Relaxed point defects in ZrN4TiZn2 (Pc)

Each is one defect in a periodic cell, named by the atoms that it adds and removes. Nearby atoms may have rearranged, and its site needn't be the most stable one. Unless it was free, the lattice is the bulk crystal's, which may come from another functional.

Zr in place of one N atom (N63Ti16Zn32Zr17, charge +1), loosely relaxed in r2SCAN:
128
Lattice="-10.4989 -6.528 0.0046 10.4989 -6.528 -0.0046 -0.0246 -6.528 11.3288" pbc="T T T"
Zr 7.585 -7.324 0.348
N -1.303 -2.447 0.776
N -1.354 -12.215 0.871
N -1.348 -8.974 0.903
N -6.989 -5.776 0.928
Zn -4.938 -5.742 0.938
N -1.365 -5.701 0.919
N 3.459 -5.728 0.915
Ti -4.933 -8.975 0.971
N -6.86 -8.902 1.019
N 3.59 -8.886 1.065
Ti 5.541 -8.93 1.127
Zn 5.439 -5.802 1.097
Zn -2.415 -10.646 1.814
N -4.309 -7.432 1.832
Zn -2.418 -4.012 1.795
N 0.93 -10.635 1.882
Zn 2.95 -10.614 1.927
N -9.494 -7.341 1.876
Ti -7.532 -7.331 1.902
Zn -2.389 -7.343 1.859
N 1.004 -7.336 1.875
Ti 2.975 -7.309 1.912
N 0.922 -4.054 1.882
Zn 2.934 -4.044 1.934
N -4.361 -10.573 1.95
N -4.369 -4.071 1.973
Zr -0.121 -12.234 2.758
Zr -0.016 -9.003 2.803
Zr -0.066 -5.677 2.77
Zr -0.064 -2.442 2.811
Zn 7.423 -7.857 2.874
N -1.382 -10.616 3.741
N -6.982 -7.27 3.747
Ti -4.945 -10.595 3.816
Ti 5.561 -10.635 3.818
Zn -4.927 -7.332 3.756
N -1.374 -7.34 3.759
N 3.421 -7.269 3.814
N -1.372 -4.071 3.752
N -1.4 -13.883 3.861
N -6.872 -10.651 3.859
N 3.631 -10.671 3.862
Zn 5.36 -7.244 3.912
Ti 2.966 -12.251 4.72
Zn -2.404 -12.219 4.74
N 1.006 -12.24 4.676
N -4.334 -12.142 4.708
N -9.561 -8.964 4.681
Zn -2.386 -8.976 4.672
N 0.936 -8.975 4.691
Zn -2.391 -5.722 4.688
N 1.005 -5.701 4.688
N -4.313 -5.645 4.685
N -4.327 -9.02 4.787
Zn 2.94 -8.996 4.779
N 6.181 -8.996 4.768
Zn -7.541 -8.947 4.752
Ti 2.95 -5.68 4.759
Zn 8.135 -9.143 4.9
Zr -0.014 -13.882 5.619
Zr 0 -10.592 5.625
Zr -0.043 -7.37 5.6
Zr 0.041 -4.061 5.649
N -1.329 -15.509 6.621
N -6.975 -12.287 6.605
N 3.518 -12.314 6.572
Zn 5.569 -12.254 6.594
N -1.363 -12.244 6.587
Ti -4.918 -8.956 6.647
N -1.345 -8.973 6.581
N -1.351 -5.706 6.589
Zn -4.927 -12.225 6.65
Ti 5.587 -8.972 6.661
N -6.847 -8.904 6.686
N 3.666 -8.919 6.694
Zn -2.382 -10.646 7.444
N -4.307 -13.943 7.508
N 1.046 -13.876 7.519
N -9.505 -10.604 7.529
N 0.982 -10.619 7.509
Zn 8.13 -10.603 7.466
N -4.308 -7.409 7.524
Zn -2.377 -7.338 7.506
N 1.053 -7.345 7.505
Zn -2.378 -13.862 7.551
Ti 2.996 -13.86 7.563
Zn -7.492 -10.594 7.614
Zn 3 -10.627 7.576
N 6.185 -10.571 7.648
Ti 3.016 -7.33 7.562
N -4.317 -10.527 7.669
Zr -0.013 -12.225 8.446
Zr 0.07 -9.014 8.433
Zr 0.052 -5.69 8.42
Zr 0.036 -15.523 8.489
N -1.305 -10.671 9.339
N -1.294 -17.056 9.351
Zn -4.925 -13.859 9.429
N -1.36 -13.857 9.421
Zn 5.539 -13.871 9.413
N -6.967 -13.792 9.414
N 3.532 -13.792 9.427
N -1.415 -7.316 9.441
N 3.682 -10.68 9.514
Ti 5.598 -10.669 9.513
N -6.828 -10.628 9.548
Ti -4.909 -10.574 9.538
Zn 8.126 -11.97 9.939
Zn -2.372 -9.22 9.975
N -9.437 -12.207 10.333
N -4.319 -12.154 10.342
N 1.016 -12.236 10.343
N 0.987 -8.974 10.326
N -4.327 -15.589 10.431
N 0.961 -15.483 10.375
Zn 2.969 -15.471 10.449
Zn -2.384 -15.434 10.36
Zn -2.393 -12.278 10.389
Ti -7.492 -12.227 10.398
Ti 2.957 -12.233 10.388
Zn 2.995 -8.962 10.399
N 6.295 -12.26 10.454
N -4.217 -8.963 10.573
Zr -0.002 -17.116 11.319
Zr -0.025 -13.892 11.294
Zr 0.003 -10.559 11.313
Zr 0.016 -7.362 11.255

Zr in place of one N atom (N63Ti16Zn32Zr17, charge +3), loosely relaxed in r2SCAN:
128
Lattice="-10.4989 -6.528 0.0046 10.4989 -6.528 -0.0046 -0.0246 -6.528 11.3288" pbc="T T T"
Zr 0.054 -10.574 0.004
Zr 7.523 -7.55 0.404
N -1.331 -12.212 0.833
Ti 5.395 -9.357 0.824
N -1.338 -8.952 0.909
N -6.992 -5.788 0.921
Zn -4.937 -5.803 0.907
N -1.374 -5.68 0.917
N -1.398 -2.396 0.854
Ti -4.933 -8.956 0.971
N -6.86 -8.916 1.03
N 3.567 -8.911 1.048
N 3.533 -5.782 0.958
Zn 5.505 -5.663 1.092
Zn -2.367 -10.577 1.802
N -4.301 -7.431 1.837
Zn -2.412 -4.023 1.821
N 0.93 -10.61 1.895
N -9.504 -7.336 1.881
Ti -7.538 -7.344 1.908
Zn -2.384 -7.312 1.878
N 1.004 -7.316 1.871
Ti 2.941 -7.335 1.918
Zn 2.92 -4.062 1.93
N 0.905 -4.031 1.874
Zn 2.926 -10.649 1.96
N -4.319 -10.51 1.98
N -4.344 -4.128 1.979
Zr -0.108 -12.218 2.779
Zr -0.019 -8.979 2.82
Zr -0.066 -5.653 2.784
Zr -0.096 -2.424 2.817
Zn 7.288 -6.711 2.872
N -6.984 -7.286 3.745
N -1.392 -4.05 3.742
N -1.433 -13.811 3.836
Ti 5.556 -10.665 3.836
Ti -4.936 -10.599 3.811
N -1.363 -10.585 3.755
Zn -4.933 -7.341 3.758
N -1.373 -7.319 3.767
N 3.455 -7.288 3.777
N -6.856 -10.666 3.855
N 3.631 -10.687 3.873
Zn 5.338 -7.444 4.153
N -4.252 -12.231 4.59
Ti 2.974 -12.271 4.732
N 1.017 -12.235 4.672
N -9.577 -8.951 4.678
Zn -7.554 -8.961 4.745
Zn 8.108 -8.951 4.724
Zn -2.374 -8.942 4.688
N 0.952 -8.944 4.697
N -4.325 -5.668 4.703
Zn -2.401 -5.694 4.692
N 1.004 -5.675 4.682
Ti 2.938 -5.689 4.733
N 6.162 -9.087 4.843
N -4.318 -9.038 4.77
Zn 2.939 -9.013 4.788
Zn -2.339 -12.06 4.918
Zr -0.023 -13.878 5.622
Zr 0.068 -10.566 5.638
Zr -0.043 -7.339 5.604
Zr -0.014 -4.029 5.64
N -1.349 -15.496 6.591
N -6.954 -12.302 6.561
Zn -4.913 -12.288 6.598
N 3.52 -12.326 6.587
Zn 5.568 -12.292 6.61
N -1.333 -12.231 6.632
Ti -4.924 -8.97 6.62
N -1.313 -8.963 6.587
N -1.356 -5.701 6.597
Ti 5.585 -9.042 6.719
N -6.849 -8.911 6.674
N 3.663 -8.938 6.706
Zn -2.346 -10.621 7.435
N -4.305 -13.977 7.497
N 1.039 -13.873 7.52
N -9.518 -10.598 7.521
N 1.011 -10.609 7.529
Zn 8.129 -10.594 7.486
N -4.293 -7.449 7.523
Zn -2.369 -7.303 7.501
N 1.063 -7.331 7.508
Zn -2.378 -13.889 7.561
Ti 2.988 -13.872 7.561
Zn -7.504 -10.608 7.571
N -4.296 -10.587 7.553
Zn 3.026 -10.648 7.615
Ti 3.023 -7.337 7.552
N 6.188 -10.638 7.71
Zr 0.002 -12.216 8.449
Zr 0.035 -5.666 8.409
Zr 0.014 -15.516 8.487
Zr 0.109 -8.992 8.451
N -1.312 -17.077 9.365
Zn -4.926 -13.913 9.42
N -1.361 -13.857 9.424
Zn 5.514 -13.88 9.384
N -6.968 -13.811 9.411
N 3.516 -13.794 9.434
Ti -4.907 -10.664 9.396
N -1.298 -10.662 9.351
N -6.816 -10.643 9.526
N -1.418 -7.343 9.461
N 3.716 -10.711 9.563
Ti 5.627 -10.737 9.555
Zn -2.424 -9.159 9.728
Zn 8.199 -11.997 10.174
N -9.437 -12.211 10.333
N -4.328 -12.187 10.309
N -4.322 -15.633 10.436
N 0.95 -15.468 10.37
Zn 2.933 -15.482 10.403
Zn -2.38 -15.448 10.358
Zn -2.395 -12.264 10.368
Ti 2.961 -12.257 10.424
Ti -7.485 -12.244 10.389
N 1.023 -12.214 10.372
N -4.235 -9.056 10.43
N 0.974 -8.97 10.364
Zn 2.994 -8.98 10.413
N 6.32 -12.381 10.543
Zr -0.05 -13.882 11.289
Zr -0.026 -10.566 11.31
Zr 0.049 -7.328 11.27

Zr in place of one N atom (N63Ti16Zn32Zr17, charge +5), loosely relaxed in r2SCAN:
128
Lattice="-10.4989 -6.528 0.0046 10.4989 -6.528 -0.0046 -0.0246 -6.528 11.3288" pbc="T T T"
Zr 0.056 -4.089 0.005
N -1.422 -2.393 0.801
N -1.401 -12.306 0.866
N -1.349 -8.988 0.902
N -6.975 -5.781 0.932
Zn -4.934 -5.756 0.913
N 3.534 -5.81 0.947
N -1.359 -5.717 0.928
Ti 5.561 -9.052 1.048
N -6.841 -8.923 1.044
Ti -4.92 -8.938 0.979
Zn 5.445 -5.49 0.951
N 3.699 -8.928 1.07
N -4.303 -7.404 1.837
Zn -2.368 -10.599 1.852
N 0.933 -10.643 1.883
N -9.464 -7.361 1.909
N 1.023 -7.359 1.882
Ti 2.949 -7.358 1.928
Ti -7.492 -7.34 1.928
Zn -2.381 -7.346 1.901
Zn -2.369 -4.12 1.866
N 0.935 -4.071 1.885
N -4.326 -4.041 1.947
Zn 2.946 -10.649 1.955
N -4.306 -10.532 1.959
Zn 2.942 -4.065 1.956
Zn 7.513 -7.521 2.587
Zr -0.08 -12.233 2.792
Zr -0.015 -9.016 2.839
Zr -0.042 -5.7 2.809
Zr -0.059 -2.467 2.825
N -1.364 -10.622 3.741
N -1.438 -13.889 3.795
Ti 5.551 -10.651 3.833
Ti -4.936 -10.603 3.821
N -6.976 -7.274 3.767
Zn -4.928 -7.336 3.768
N -1.362 -7.348 3.772
N 3.51 -7.301 3.751
N -1.367 -4.09 3.75
N -6.863 -10.67 3.872
N 3.633 -10.679 3.871
Zn 5.435 -7.333 4.103
Ti 2.962 -12.258 4.735
N -4.314 -12.161 4.688
N 0.995 -12.249 4.676
N -9.57 -8.964 4.675
Zn -7.547 -8.959 4.749
Zn -2.385 -8.968 4.698
N 0.941 -8.977 4.711
Zn -2.386 -5.741 4.715
N 1.029 -5.716 4.694
Ti 2.973 -5.71 4.742
N -4.308 -5.645 4.685
Zn -2.388 -12.192 4.77
N 6.165 -9.052 4.804
Zn 8.123 -9.053 4.786
N -4.326 -9.03 4.776
Zn 2.941 -9.001 4.781
Zr -0.035 -13.891 5.634
Zr -0.035 -7.376 5.631
Zr 0.039 -4.059 5.638
Zr -0.002 -10.6 5.65
N -1.333 -15.505 6.584
N -6.981 -12.313 6.587
N -1.365 -12.253 6.596
N 3.513 -12.302 6.582
Zn 5.557 -12.261 6.585
Zn -4.93 -12.237 6.644
Ti -4.929 -8.961 6.629
N -1.355 -8.973 6.605
N -1.357 -5.716 6.621
Ti 5.567 -8.99 6.683
N -6.854 -8.904 6.677
N 3.649 -8.921 6.705
Zn 8.122 -10.571 7.337
N -4.314 -13.955 7.501
Zn -2.385 -13.881 7.539
N 1.044 -13.866 7.501
Ti 2.99 -13.86 7.545
N -9.512 -10.619 7.53
Zn -2.392 -10.645 7.467
N 0.941 -10.611 7.54
N -4.309 -7.411 7.502
N 1.019 -7.358 7.548
Zn -2.387 -7.349 7.525
Zn -7.497 -10.608 7.575
Zn 2.941 -10.623 7.565
N -4.331 -10.54 7.644
Ti 2.986 -7.339 7.573
N 6.186 -10.591 7.683
Zr 0.024 -5.677 8.429
Zr 0.066 -15.509 8.478
Zr -0.03 -12.238 8.452
Zr -0.005 -9.021 8.462
N -1.22 -17.012 9.34
Zn 5.478 -13.88 9.323
N -1.357 -13.872 9.426
N -6.977 -13.796 9.43
Zn -4.942 -13.837 9.404
N 3.506 -13.8 9.432
N -1.308 -10.706 9.363
N 3.593 -10.681 9.53
N -6.831 -10.63 9.524
Ti -4.933 -10.575 9.481
Ti 5.463 -10.599 9.466
N -1.452 -7.323 9.552
Zn 7.873 -11.479 9.836
N -9.432 -12.211 10.347
N -4.323 -12.128 10.327
Zn -2.44 -9.581 10.344
N -4.354 -15.595 10.419
N 0.974 -15.496 10.399
Zn 2.973 -15.489 10.441
Zn -2.416 -15.331 10.393
Zn -2.403 -12.353 10.389
N 1.021 -12.256 10.374
Ti 2.939 -12.271 10.41
Ti -7.473 -12.226 10.4
N 6.255 -12.25 10.421
N 0.976 -9.014 10.35
Zn 2.987 -8.952 10.433
N -4.248 -8.904 10.573
Zr 7.779 -13.659 11.209
Zr 0.014 -17.107 11.318
Zr -0.038 -13.903 11.313
Zr 0.225 -7.367 11.292

Zr in place of one N atom (N63Ti16Zn32Zr17, charge +7), loosely relaxed in r2SCAN:
128
Lattice="-10.4989 -6.528 0.0046 10.4989 -6.528 -0.0046 -0.0246 -6.528 11.3288" pbc="T T T"
N -1.333 -8.994 0.873
Ti 5.601 -8.945 0.906
N 3.549 -5.763 0.87
N -6.937 -5.747 0.895
Zn -4.906 -5.711 0.896
N -1.324 -5.724 0.938
Zn 5.559 -5.638 0.915
N -1.292 -2.478 0.943
N -1.317 -12.264 0.959
N -6.817 -8.894 1.025
Ti -4.896 -8.922 0.966
N 3.685 -8.912 0.959
Zn -2.439 -4.132 1.442
N 6.239 -7.367 1.731
Zn -2.363 -10.6 1.831
N 0.997 -10.624 1.83
N -4.289 -7.369 1.845
Zn -2.366 -7.386 1.761
N 1.089 -7.381 1.785
N -9.383 -7.337 1.834
Ti 3.056 -7.345 1.832
Zn 3.018 -10.597 1.884
N -4.298 -10.522 1.916
Zn 8.16 -7.445 1.904
Ti -7.408 -7.293 1.885
N 0.964 -4.104 1.895
Zn 3.009 -4.073 1.901
N -4.268 -3.987 1.938
Zr 0.149 -5.853 2.68
Zr 0.178 -2.359 2.717
Zr 0.003 -12.186 2.762
Zr 0.049 -9.048 2.798
Zn 5.525 -7.085 3.543
N -1.271 -13.855 3.67
N -1.296 -10.606 3.721
Ti 5.603 -10.58 3.747
Zn -4.93 -7.363 3.722
N -1.24 -7.394 3.65
N 3.563 -7.274 3.697
N -6.796 -10.647 3.826
Ti -4.88 -10.566 3.778
N 3.711 -10.642 3.826
N -6.918 -7.222 3.762
N -4.268 -12.148 4.64
Zn -2.502 -6.393 4.588
N 1.069 -5.709 4.626
N 1.046 -12.236 4.662
Ti 2.989 -12.206 4.699
Zn -2.358 -12.06 4.746
Zn -2.324 -9.101 4.703
N -9.496 -8.983 4.652
N 1.008 -8.987 4.674
Zn -7.463 -8.942 4.718
Zn 3.015 -8.944 4.711
Zn 7.916 -8.24 4.678
Ti 3.045 -5.7 4.681
N -4.261 -8.973 4.762
N -4.107 -5.47 4.792
N 6.316 -9.197 4.95
Zr 0.044 -13.9 5.58
Zr 0.066 -10.587 5.641
Zr 0.08 -7.377 5.601
Zr 0.275 -4.075 5.731
Zr 7.67 -10.632 6.152
N -1.364 -15.613 6.298
N -1.361 -5.649 6.366
N -6.981 -12.275 6.54
Zn 5.412 -12.377 6.587
N -1.353 -12.256 6.558
N 3.475 -12.279 6.562
Zn -4.941 -12.183 6.553
N -1.303 -8.965 6.551
Ti -4.902 -8.941 6.618
N -6.827 -8.886 6.657
N 3.572 -8.859 6.687
Ti 5.449 -8.848 6.707
N -4.342 -13.876 7.488
N 0.993 -13.911 7.482
Ti 2.949 -13.876 7.53
Zn -2.368 -10.622 7.518
N 0.961 -10.621 7.53
N -4.266 -7.374 7.502
N 1.001 -7.312 7.519
Zn -2.435 -13.729 7.571
N -9.484 -10.607 7.571
Zn -7.447 -10.587 7.577
Zn 2.948 -10.59 7.565
N -4.305 -10.523 7.568
N 6.223 -10.541 7.629
Zn -2.365 -7.532 7.563
Ti 2.954 -7.26 7.562
Zr -0.012 -12.23 8.425
Zr -0.063 -15.532 8.486
Zr 0.039 -9.016 8.469
Zr -0.027 -5.681 8.501
Zn 7.611 -11.537 8.779
N -1.309 -17.127 9.386
N -1.393 -13.893 9.376
Zn 5.505 -13.887 9.385
N -6.988 -13.765 9.403
Zn -4.95 -13.79 9.434
N 3.492 -13.794 9.371
Ti -4.912 -10.595 9.434
N -1.323 -10.616 9.391
N -1.391 -7.32 9.431
N -6.836 -10.641 9.498
N 3.548 -10.631 9.518
Ti 5.411 -10.511 9.506
N 6.221 -12.111 10.2
Zn -2.423 -15.526 10.332
N 0.919 -15.513 10.305
Zn -2.384 -12.256 10.294
N 1.004 -12.264 10.336
N -9.478 -12.234 10.328
N -4.292 -12.128 10.324
Zn -2.36 -9.036 10.295
N -4.371 -15.512 10.409
Zn 2.948 -15.491 10.365
Ti 2.944 -12.258 10.364
Ti -7.497 -12.206 10.376
N -4.3 -8.997 10.404
N 0.961 -8.972 10.36
Zn 2.966 -8.899 10.429
Zn 7.914 -12.729 10.877
Zr -0.065 -13.927 11.214
Zr 0.035 -7.356 11.246
Zr -0.027 -17.119 11.302
Zr 0.044 -10.604 11.299

Zr in place of one N atom (N63Ti16Zn32Zr17, charge -1), loosely relaxed in r2SCAN:
128
Lattice="-10.4989 -6.528 0.0046 10.4989 -6.528 -0.0046 -0.0246 -6.528 11.3288" pbc="T T T"
Zr 0.076 -10.591 0.011
Zr -0.072 -4.068 0.038
N -1.309 -12.221 0.908
Ti -4.899 -8.981 0.933
N -1.291 -9.003 0.908
Ti 5.585 -8.944 0.907
N -6.943 -5.804 0.922
N -1.298 -5.775 0.889
N 3.533 -5.756 0.894
Zn -4.895 -5.733 0.883
Zn 5.58 -5.687 0.874
N -1.332 -2.422 0.902
N -6.826 -8.945 1.009
N 3.668 -8.904 1.006
Zn -2.36 -7.435 1.622
Zn 8.132 -7.238 1.663
N -4.282 -7.421 1.822
N 6.214 -7.393 1.802
Zn -2.316 -10.625 1.878
N 1.009 -10.607 1.888
Zn 3 -10.625 1.894
N -4.28 -10.547 1.911
N -9.436 -7.373 1.892
Ti -7.494 -7.363 1.893
N 1.07 -7.347 1.881
Ti 3.005 -7.327 1.879
Zn 2.912 -4.087 1.907
N -4.387 -4.017 1.853
N 0.871 -4.083 1.954
Zn -2.444 -4 2.29
Zr 0.068 -12.237 2.838
Zr -0.057 -5.749 2.789
Zr -0.07 -2.436 2.846
Zr 0.062 -9.005 2.853
N -1.356 -13.591 3.674
Ti 5.499 -10.589 3.694
N -1.341 -7.558 3.707
Zn -4.986 -7.394 3.742
N -6.979 -7.286 3.74
N 3.522 -7.283 3.729
Zn 5.518 -7.232 3.691
N -6.864 -10.667 3.829
Ti -4.934 -10.605 3.766
N -1.301 -10.597 3.773
N 3.579 -10.673 3.856
Zn -2.628 -6.174 3.868
Zn 7.885 -8.454 3.972
N -4.313 -12.134 4.65
N -4.314 -5.623 4.644
Ti 2.969 -12.255 4.74
Zn -2.382 -12.107 4.728
Zn -2.372 -9.07 4.719
Zn -7.547 -8.968 4.742
N 6.143 -8.996 4.736
N -9.548 -8.913 4.7
N 1.045 -5.763 4.686
Ti 2.99 -5.722 4.716
N 1.037 -12.251 4.756
N -4.323 -9.039 4.755
Zn 2.95 -8.96 4.75
N 0.952 -8.948 4.768
Zr 7.891 -10.597 5.275
Zr -0.19 -13.978 5.645
Zr -0.123 -7.321 5.645
Zr 0.035 -10.589 5.669
Zr 0.295 -4.08 5.756
N -6.964 -12.318 6.569
Zn -4.913 -12.252 6.577
N -1.392 -12.257 6.622
N 3.539 -12.305 6.585
Zn 5.569 -12.312 6.572
Ti -4.908 -8.968 6.622
N -1.365 -8.973 6.607
Ti 5.564 -8.92 6.598
N -6.832 -8.912 6.671
N 3.639 -8.916 6.678
N -1.295 -5.616 6.717
N -1.284 -15.618 6.751
N -4.294 -13.936 7.486
N 1.032 -13.859 7.51
Ti 2.978 -13.867 7.546
Zn -2.373 -10.62 7.548
N 6.293 -10.551 7.464
N -4.273 -7.423 7.486
N 1.034 -7.375 7.526
Zn -2.373 -13.924 7.605
Zn -7.427 -10.624 7.607
N -4.319 -10.56 7.583
N 0.955 -10.619 7.569
Zn 2.965 -10.616 7.562
Zn -2.355 -7.304 7.567
Ti 2.977 -7.339 7.553
N -9.412 -10.629 7.7
Zn 8.19 -10.622 7.912
Zr 0.071 -15.527 8.493
Zr -0.026 -12.238 8.463
Zr 0.001 -9.003 8.51
Zr 0.031 -5.714 8.478
Zn -4.923 -13.871 9.405
Zn 5.575 -13.852 9.387
N -6.971 -13.817 9.406
N 3.524 -13.789 9.394
N -1.359 -10.612 9.432
Ti 5.608 -10.614 9.38
N -1.286 -17.148 9.546
N -1.339 -13.876 9.455
N -6.798 -10.666 9.542
N 3.686 -10.657 9.476
Ti -4.886 -10.627 9.454
N -1.345 -7.346 9.453
N -4.289 -12.193 10.305
N 6.207 -12.145 10.275
N -4.3 -15.579 10.397
Zn -2.339 -15.5 10.392
N 1.01 -15.498 10.416
Zn 2.999 -15.49 10.398
N -9.411 -12.26 10.414
Ti -7.477 -12.255 10.4
Zn 8.138 -12.255 10.401
Zn -2.369 -12.25 10.39
N 1.046 -12.212 10.361
Ti 2.991 -12.222 10.367
N -4.317 -9.011 10.397
Zn -2.375 -8.963 10.373
N 0.956 -9.007 10.393
Zn 2.968 -8.978 10.395
Zr 0.033 -13.889 11.289
Zr 0.014 -7.372 11.303

Zr in place of one N atom (N63Ti16Zn32Zr17, charge -3), loosely relaxed in r2SCAN:
128
Lattice="-10.4989 -6.528 0.0046 10.4989 -6.528 -0.0046 -0.0246 -6.528 11.3288" pbc="T T T"
Zr 0.049 -10.614 0.001
Zr -0.062 -4.084 0.013
N -1.259 -2.432 0.816
N -1.311 -12.28 0.922
Ti -4.873 -9.036 0.936
N -1.367 -9.034 0.914
Ti 5.61 -9.01 0.912
N -6.902 -5.772 0.875
N 3.541 -5.825 0.903
Zn 5.594 -5.769 0.886
Zn -4.856 -5.75 0.884
N -1.391 -5.734 0.932
N -6.789 -8.962 0.973
N 3.682 -8.94 0.975
N 1.015 -10.582 1.849
N -4.298 -7.469 1.789
N 6.3 -7.459 1.77
N 0.969 -7.394 1.843
Ti 2.902 -7.398 1.812
Zn 8.239 -7.41 1.818
N -9.291 -7.313 1.796
Zn 2.944 -4.115 1.832
Zn -2.359 -10.726 1.869
N -4.318 -10.633 1.939
Zn 3.016 -10.634 1.906
Zn -2.373 -7.364 1.876
Ti -7.366 -7.342 1.871
N 0.943 -4.189 1.861
N -4.308 -4.058 1.854
Zn -2.305 -3.993 2.138
Zr 0.116 -12.319 2.826
Zr -0.025 -9.067 2.829
Zr -0.062 -5.784 2.781
Zr 0.271 -2.465 2.805
Zn 5.298 -7.424 3.424
N -1.091 -13.947 3.636
Zn -4.826 -7.375 3.738
N 3.348 -7.371 3.65
N -6.87 -7.261 3.716
N -1.348 -10.687 3.761
N 3.722 -10.67 3.826
Ti 5.691 -10.672 3.759
N -6.959 -10.578 3.754
Ti -5.066 -10.626 3.763
N -1.389 -7.382 3.772
Zr 8.228 -8.99 4.568
Zn -2.102 -12.339 4.664
N -5.163 -12.238 4.695
N 1.176 -12.17 4.7
Ti 3.095 -12.239 4.729
Zn -2.366 -9.028 4.702
N 0.934 -8.98 4.7
Zn 2.932 -9.046 4.723
N -4.27 -5.702 4.663
N 1.037 -5.744 4.662
Ti 3.16 -5.721 4.683
Zn -2.308 -5.437 4.651
N -4.313 -9.104 4.755
N -9.36 -9.002 4.751
N 6.026 -8.994 4.81
Zn -7.409 -8.894 4.776
Zn -3.859 -13.524 5.426
Zr 0.146 -13.955 5.623
Zr -0.071 -7.353 5.607
Zr 0.076 -10.625 5.68
Zr 0.155 -4.106 5.67
N -1.31 -15.56 6.566
N -7.157 -12.308 6.649
N -1.188 -12.25 6.637
N 3.598 -12.315 6.602
Zn 5.631 -12.306 6.572
Ti -4.864 -8.992 6.625
N -1.348 -9.028 6.586
Ti 5.477 -9.074 6.665
N -6.768 -8.958 6.704
N 3.581 -8.954 6.673
N -1.319 -5.8 6.666
Zn -5.215 -12.109 6.86
N -4.331 -13.954 7.413
Zn -2.326 -13.872 7.524
Zn -2.316 -10.678 7.506
Zn 8.161 -10.68 7.457
N -4.264 -7.451 7.5
Zn -2.343 -7.393 7.544
N 1.001 -7.387 7.535
N 1.138 -13.881 7.626
Ti 3.046 -13.878 7.564
Zn 2.99 -10.667 7.6
N -9.523 -10.621 7.631
Zn -7.567 -10.566 7.629
N -4.264 -10.576 7.619
N 1.004 -10.608 7.574
N 6.207 -10.613 7.596
Ti 2.914 -7.377 7.571
Zr -0.039 -15.534 8.419
Zr 0.044 -12.253 8.459
Zr 0.004 -9.018 8.501
Zr -0.049 -5.696 8.469
N -1.371 -17.186 9.418
Zn -4.928 -13.907 9.414
N -1.402 -13.892 9.416
Zn 5.602 -13.89 9.407
N -6.968 -13.835 9.399
N 3.565 -13.823 9.427
Ti 5.597 -10.68 9.449
N -1.347 -10.647 9.406
N -1.349 -7.376 9.434
N -6.82 -10.669 9.517
N 3.672 -10.706 9.518
Ti -4.897 -10.635 9.469
Zn -2.372 -15.578 10.342
N -4.303 -12.215 10.276
N 6.226 -12.212 10.319
Zn -2.346 -8.986 10.333
N -4.32 -15.595 10.39
N 0.945 -15.507 10.396
Zn 2.937 -15.505 10.39
Ti -7.495 -12.259 10.377
Zn -2.381 -12.263 10.379
N 1.033 -12.271 10.397
Ti 2.97 -12.279 10.385
Zn 8.151 -12.278 10.378
N -9.426 -12.247 10.358
N -4.286 -9.054 10.406
N 0.975 -9.026 10.368
Zn 2.974 -9.005 10.39
Zr -0.074 -13.938 11.264
Zr 0.008 -7.401 11.298
